Relaxed structures from a DFT study of a single Cu adatom on Cu(100) with Zr in a quarter of its top layer

They can include metastable forms and reference structures, such as a clean host or a free molecule. Learned potentials proposed many of the starting structures, and made any amorphous part.

A clean slab (Cu76Zr4), relaxed in r2SCAN+rVV10 with the first 32 atoms held:
80
Lattice="10.0709 0 0 0 10.0709 0 0 0 22.6" pbc="T T F"
Cu 0 0 2
Cu 2.518 0 2
Cu 5.035 0 2
Cu 7.553 0 2
Cu 0 2.518 2
Cu 2.518 2.518 2
Cu 5.035 2.518 2
Cu 7.553 2.518 2
Cu 0 5.035 2
Cu 2.518 5.035 2
Cu 5.035 5.035 2
Cu 7.553 5.035 2
Cu 0 7.553 2
Cu 2.518 7.553 2
Cu 5.035 7.553 2
Cu 7.553 7.553 2
Cu 1.259 1.259 3.78
Cu 3.776 1.259 3.78
Cu 6.294 1.259 3.78
Cu 8.812 1.259 3.78
Cu 1.259 3.776 3.78
Cu 3.776 3.776 3.78
Cu 6.294 3.776 3.78
Cu 8.812 3.776 3.78
Cu 1.259 6.294 3.78
Cu 3.776 6.294 3.78
Cu 6.294 6.294 3.78
Cu 8.812 6.294 3.78
Cu 1.259 8.812 3.78
Cu 3.776 8.812 3.78
Cu 6.294 8.812 3.78
Cu 8.812 8.812 3.78
Cu 0 0 5.567
Cu 2.518 0 5.564
Cu 5.035 0 5.567
Cu 7.553 0 5.564
Cu 0 2.518 5.564
Cu 2.518 2.518 5.563
Cu 5.035 2.518 5.564
Cu 7.553 2.518 5.563
Cu 0 5.035 5.567
Cu 2.518 5.035 5.564
Cu 5.035 5.035 5.567
Cu 7.553 5.035 5.564
Cu 0 7.553 5.564
Cu 2.518 7.553 5.563
Cu 5.035 7.553 5.564
Cu 7.553 7.553 5.563
Cu 1.251 1.251 7.356
Cu 3.784 1.251 7.356
Cu 6.287 1.251 7.356
Cu 8.82 1.251 7.356
Cu 1.251 3.784 7.356
Cu 3.784 3.784 7.356
Cu 6.287 3.784 7.356
Cu 8.82 3.784 7.356
Cu 1.251 6.287 7.356
Cu 3.784 6.287 7.356
Cu 6.287 6.287 7.356
Cu 8.82 6.287 7.356
Cu 1.251 8.82 7.356
Cu 3.784 8.82 7.356
Cu 6.287 8.82 7.356
Cu 8.82 8.82 7.356
Cu 2.518 0 9.048
Cu 7.553 0 9.048
Cu 0 2.518 9.048
Cu 5.035 2.518 9.048
Cu 2.518 5.035 9.048
Cu 7.553 5.035 9.048
Cu 0 7.553 9.048
Cu 5.035 7.553 9.048
Cu 2.518 2.518 9.197
Cu 7.553 2.518 9.197
Cu 2.518 7.553 9.197
Cu 7.553 7.553 9.197
Zr 0 0 9.637
Zr 5.035 0 9.637
Zr 0 5.035 9.637
Zr 5.035 5.035 9.637

A clean slab (Cu76Zr4), relaxed in PBEsol with the first 32 atoms held:
80
Lattice="10.08 0 0 0 10.08 0 0 0 22.6203" pbc="T T F"
Cu 0 0 2.002
Cu 2.52 0 2.002
Cu 5.04 0 2.002
Cu 7.56 0 2.002
Cu 0 2.52 2.002
Cu 2.52 2.52 2.002
Cu 5.04 2.52 2.002
Cu 7.56 2.52 2.002
Cu 0 5.04 2.002
Cu 2.52 5.04 2.002
Cu 5.04 5.04 2.002
Cu 7.56 5.04 2.002
Cu 0 7.56 2.002
Cu 2.52 7.56 2.002
Cu 5.04 7.56 2.002
Cu 7.56 7.56 2.002
Cu 1.26 1.26 3.784
Cu 3.78 1.26 3.784
Cu 6.3 1.26 3.784
Cu 8.82 1.26 3.784
Cu 1.26 3.78 3.784
Cu 3.78 3.78 3.784
Cu 6.3 3.78 3.784
Cu 8.82 3.78 3.784
Cu 1.26 6.3 3.784
Cu 3.78 6.3 3.784
Cu 6.3 6.3 3.784
Cu 8.82 6.3 3.784
Cu 1.26 8.82 3.784
Cu 3.78 8.82 3.784
Cu 6.3 8.82 3.784
Cu 8.82 8.82 3.784
Cu 0 0 5.57
Cu 2.52 0 5.567
Cu 5.04 0 5.57
Cu 7.56 0 5.567
Cu 0 2.52 5.567
Cu 2.52 2.52 5.563
Cu 5.04 2.52 5.567
Cu 7.56 2.52 5.563
Cu 0 5.04 5.57
Cu 2.52 5.04 5.567
Cu 5.04 5.04 5.57
Cu 7.56 5.04 5.567
Cu 0 7.56 5.567
Cu 2.52 7.56 5.563
Cu 5.04 7.56 5.567
Cu 7.56 7.56 5.563
Cu 1.253 1.253 7.359
Cu 3.787 1.253 7.359
Cu 6.293 1.253 7.359
Cu 8.827 1.253 7.359
Cu 1.253 3.787 7.359
Cu 3.787 3.787 7.359
Cu 6.293 3.787 7.359
Cu 8.827 3.787 7.359
Cu 1.253 6.293 7.359
Cu 3.787 6.293 7.359
Cu 6.293 6.293 7.359
Cu 8.827 6.293 7.359
Cu 1.253 8.827 7.359
Cu 3.787 8.827 7.359
Cu 6.293 8.827 7.359
Cu 8.827 8.827 7.359
Cu 2.52 0 9.052
Cu 7.56 0 9.052
Cu 0 2.52 9.052
Cu 5.04 2.52 9.052
Cu 2.52 5.04 9.052
Cu 7.56 5.04 9.052
Cu 0 7.56 9.052
Cu 5.04 7.56 9.052
Cu 2.52 2.52 9.197
Cu 7.56 2.52 9.197
Cu 2.52 7.56 9.197
Cu 7.56 7.56 9.197
Zr 0 0 9.59
Zr 5.04 0 9.59
Zr 0 5.04 9.59
Zr 5.04 5.04 9.59

A clean slab (Cu76Zr4), relaxed in RPBE with the first 32 atoms held:
80
Lattice="10.3891 0 0 0 10.3891 0 0 0 23.3142" pbc="T T F"
Cu 0 0 2.063
Cu 2.597 0 2.063
Cu 5.194 0 2.063
Cu 7.792 0 2.063
Cu 0 2.597 2.063
Cu 2.597 2.597 2.063
Cu 5.194 2.597 2.063
Cu 7.792 2.597 2.063
Cu 0 5.194 2.063
Cu 2.597 5.194 2.063
Cu 5.194 5.194 2.063
Cu 7.792 5.194 2.063
Cu 0 7.792 2.063
Cu 2.597 7.792 2.063
Cu 5.194 7.792 2.063
Cu 7.792 7.792 2.063
Cu 1.299 1.299 3.9
Cu 3.896 1.299 3.9
Cu 6.493 1.299 3.9
Cu 9.09 1.299 3.9
Cu 1.299 3.896 3.9
Cu 3.896 3.896 3.9
Cu 6.493 3.896 3.9
Cu 9.09 3.896 3.9
Cu 1.299 6.493 3.9
Cu 3.896 6.493 3.9
Cu 6.493 6.493 3.9
Cu 9.09 6.493 3.9
Cu 1.299 9.09 3.9
Cu 3.896 9.09 3.9
Cu 6.493 9.09 3.9
Cu 9.09 9.09 3.9
Cu 0 0 5.739
Cu 2.597 0 5.736
Cu 5.194 0 5.739
Cu 7.792 0 5.736
Cu 0 2.597 5.736
Cu 2.597 2.597 5.733
Cu 5.194 2.597 5.736
Cu 7.792 2.597 5.733
Cu 0 5.194 5.739
Cu 2.597 5.194 5.736
Cu 5.194 5.194 5.739
Cu 7.792 5.194 5.736
Cu 0 7.792 5.736
Cu 2.597 7.792 5.733
Cu 5.194 7.792 5.736
Cu 7.792 7.792 5.733
Cu 1.291 1.291 7.585
Cu 3.904 1.291 7.585
Cu 6.485 1.291 7.585
Cu 9.098 1.291 7.585
Cu 1.291 3.904 7.585
Cu 3.904 3.904 7.585
Cu 6.485 3.904 7.585
Cu 9.098 3.904 7.585
Cu 1.291 6.485 7.585
Cu 3.904 6.485 7.585
Cu 6.485 6.485 7.585
Cu 9.098 6.485 7.585
Cu 1.291 9.098 7.585
Cu 3.904 9.098 7.585
Cu 6.485 9.098 7.585
Cu 9.098 9.098 7.585
Cu 2.597 0 9.325
Cu 7.792 0 9.325
Cu 0 2.597 9.325
Cu 5.194 2.597 9.325
Cu 2.597 5.194 9.325
Cu 7.792 5.194 9.325
Cu 0 7.792 9.325
Cu 5.194 7.792 9.325
Cu 2.597 2.597 9.483
Cu 7.792 2.597 9.483
Cu 2.597 7.792 9.483
Cu 7.792 7.792 9.483
Zr 0 0 9.829
Zr 5.194 0 9.829
Zr 0 5.194 9.829
Zr 5.194 5.194 9.829
